Relaxed point defects in SrNa3Li4Mg2Ag2Te8 (C2)

Each is one defect in a periodic cell, named by the atoms that it adds and removes. Nearby atoms may have rearranged, and its site needn't be the most stable one. Unless it was free, the lattice is the bulk crystal's, which may come from another functional.

One Na vacancy (Ag6Li12Mg6Na8Sr3Te24), relaxed in r2SCAN:
59
Lattice="-7.8866 4.5806 -7.7598 7.9409 4.5806 -7.7316 23.7955 -4.5806 -15.4492" pbc="T T T"
Li 21.192 4.637 -28.071
Ag 22.466 2.354 -26.161
Mg 18.516 4.479 -26.124
Te 25.072 2.185 -24.995
Na 15.709 4.453 -23.435
Te 14.624 2.325 -21.287
Te 21.613 2.546 -21.261
Te 18.376 -0.208 -21.19
Te 26.416 -0.087 -21.21
Mg 20.969 -0.089 -20.271
Li 17.209 2.089 -20.301
Mg 13.245 4.548 -20.318
Li 9.287 6.867 -20.305
Li 14.614 2.302 -18.462
Li 22.47 -2.276 -18.406
Li 18.374 -0.119 -18.366
Li 10.569 4.545 -18.411
Li 6.719 6.996 -18.317
Te 25.055 -2.332 -17.482
Te 21.027 -0.054 -17.51
Te 13.211 0.101 -17.531
Te 17.189 2.251 -17.476
Te 13.212 4.503 -17.53
Te 9.22 2.218 -17.416
Te 5.331 4.692 -17.322
Na 19.783 2.263 -15.589
Sr 15.752 0.024 -15.473
Sr 7.998 4.594 -15.459
Na 19.837 -2.347 -15.372
Na 11.974 2.237 -15.405
Na 4.001 6.886 -15.381
Te 6.571 2.224 -13.666
Te 11.225 -0.614 -13.498
Te 18.487 0.047 -13.54
Te 14.59 2.372 -13.473
Te 2.665 4.532 -13.485
Te 10.655 4.586 -13.531
Li 5.315 4.568 -12.615
Ag 17.632 -2.296 -12.383
Ag 1.177 6.728 -12.435
Ag 8.891 2.858 -12.34
Li 13.495 0.325 -12.205
Ag 14.429 -2.245 -10.669
Mg 10.692 -0.148 -10.66
Ag 6.602 2.258 -10.655
Mg 2.63 4.563 -10.694
Te 1.378 2.252 -9.758
Te 5.264 4.604 -9.777
Te 9.361 2.16 -9.721
Te -2.624 4.609 -9.735
Na 3.974 2.269 -7.911
Na 7.917 -0.053 -7.761
Na 0.029 4.378 -7.808
Sr 7.918 4.555 -7.817
Te 6.488 2.287 -5.864
Te -1.336 2.349 -5.785
Li 1.272 2.253 -4.823
Mg 5.317 0.012 -4.748
Li 2.667 0.045 -2.875
